Relaxed crystal structures

LiPd2PtB (P-62m), relaxed in r2SCAN:
{"group": "P-62m", "cell": {"a": 9.226, "c": 2.774}, "sites": [["Li", "3f", 0.3565, 0, 0], ["Pd", "6k", 0.1678, 0.6837, 0.5], ["Pt", "3f", 0.8209, 0, 0], ["B", "1b", 0, 0, 0.5], ["B", "2c", "1/3", "2/3", 0]]}

PdPt8 (I4/mmm), relaxed in r2SCAN:
{"group": "I4/mmm", "cell": {"a": 8.351, "c": 3.94}, "sites": [["Pd", "2a", 0, 0, 0], ["Pt", "8h", 0.3335, 0.3335, 0], ["Pt", "8i", 0.3328, 0, 0]]}

Pt5B2 (C2/m), relaxed in r2SCAN:
{"group": "C2/m", "cell": {"a": 4.667, "b": 3.268, "c": 12.407, "beta": 103.2}, "sites": [["Pt", "2a", 0, 0, 0], ["Pt", "4i", 0.7408, 0, 0.1852], ["Pt", "4i", 0.1171, 0, 0.4018], ["B", "4i", 0.4298, 0, 0.2935]]}

Pd5B (C2/m), relaxed in r2SCAN:
{"group": "C2/m", "cell": {"a": 4.929, "b": 14.466, "c": 4.924, "beta": 108.44}, "sites": [["Pd", "4i", 0.2548, 0, 0.2535], ["Pd", "8j", 0.2579, 0.203, 0.256], ["Pd", "8j", 0.2551, 0.1014, 0.7435], ["B", "4g", 0, 0.1064, 0]]}

Li2Pd3B (P4332), relaxed in r2SCAN:
{"group": "P4_332", "cell": {"a": 6.773}, "sites": [["Li", "8c", 0.4448, 0.4448, 0.4448], ["Pd", "12d", 0.125, 0.6943, 0.5557], ["B", "4a", 0.125, 0.125, 0.125]]}
